Relaxed structures from a DFT study of the recoil ejection of Cl from the surface of Si(100)-(2×1), with one H on each dimer atom, then modified (H replaced by Cl: 5.1 per nm²)

They can include metastable forms, forms that only their symmetry keeps from distorting, and reference structures, such as a clean host or a free molecule. Many lattices were held, and may come from another functional. Learned potentials proposed many of the starting structures, and made any amorphous part.

A slab (6 Cl, 18 H and 56 Si atoms), relaxed in r2SCAN with the first 32 atoms held:
80
Lattice="10.8715 0 0 0 10.8715 0 0 0 24.9" pbc="T T F"
H 0.806 0.806 2.005
H 6.239 0.804 2
H 1.912 1.912 2.005
H 7.35 1.914 2
H 3.524 3.524 2.005
H 8.957 3.522 2
H 4.63 4.63 2.005
H 10.068 4.632 2
H 0.804 6.239 2
H 6.242 6.242 2.005
H 7.348 7.348 2.005
H 1.914 7.35 2
H 3.522 8.957 2
H 8.959 8.959 2.005
H 4.632 10.068 2
H 10.066 10.066 2.005
Si 0 0 2.928
Si 5.436 0 2.928
Si 2.718 2.718 2.928
Si 8.154 2.718 2.928
Si 0 5.436 2.928
Si 5.436 5.436 2.928
Si 2.718 8.154 2.928
Si 8.154 8.154 2.928
Si 4.077 1.359 4.287
Si 9.513 1.359 4.287
Si 1.359 4.077 4.287
Si 6.795 4.077 4.287
Si 4.077 6.795 4.287
Si 9.513 6.795 4.287
Si 1.359 9.513 4.287
Si 6.795 9.513 4.287
Si 8.132 0.024 5.644
Si 5.458 2.694 5.644
Si 10.851 2.739 5.644
Si 8.176 5.413 5.642
Si 2.694 5.458 5.644
Si 0.024 8.132 5.644
Si 5.413 8.176 5.642
Si 2.739 10.851 5.644
Si 1.359 1.359 6.927
Si 4.075 4.075 6.919
Si 6.795 6.795 6.917
Si 9.514 9.514 6.919
Si 6.795 1.359 7.083
Si 9.513 4.076 7.077
Si 1.359 6.795 7.083
Si 4.076 9.513 7.077
Si 2.72 2.719 8.246
Si 5.434 5.434 8.232
Si 8.156 8.155 8.232
Si 10.87 10.87 8.246
Si 8.152 2.724 8.477
Si 10.865 5.437 8.477
Si 2.725 8.152 8.477
Si 5.438 10.864 8.477
Si 9.575 1.294 9.727
Si 4.014 1.423 9.726
Si 1.423 4.013 9.726
Si 6.731 4.161 9.72
Si 4.162 6.73 9.72
Si 9.428 6.858 9.72
Si 6.859 9.427 9.721
Si 1.294 9.575 9.726
Si 2.217 0.5 10.938
Si 0.503 2.214 10.936
Si 4.94 3.228 10.925
Si 3.229 4.938 10.925
Si 10.361 8.649 10.926
Si 8.651 10.359 10.925
Si 7.647 5.941 10.965
Si 5.944 7.645 10.964
H 8.038 5.549 12.347
H 5.553 8.035 12.346
Cl 10.86 2.73 12.867
Cl 5.466 2.768 12.868
Cl 2.77 5.464 12.867
Cl 10.822 8.122 12.868
Cl 8.126 10.818 12.867
Cl 2.734 10.854 12.867
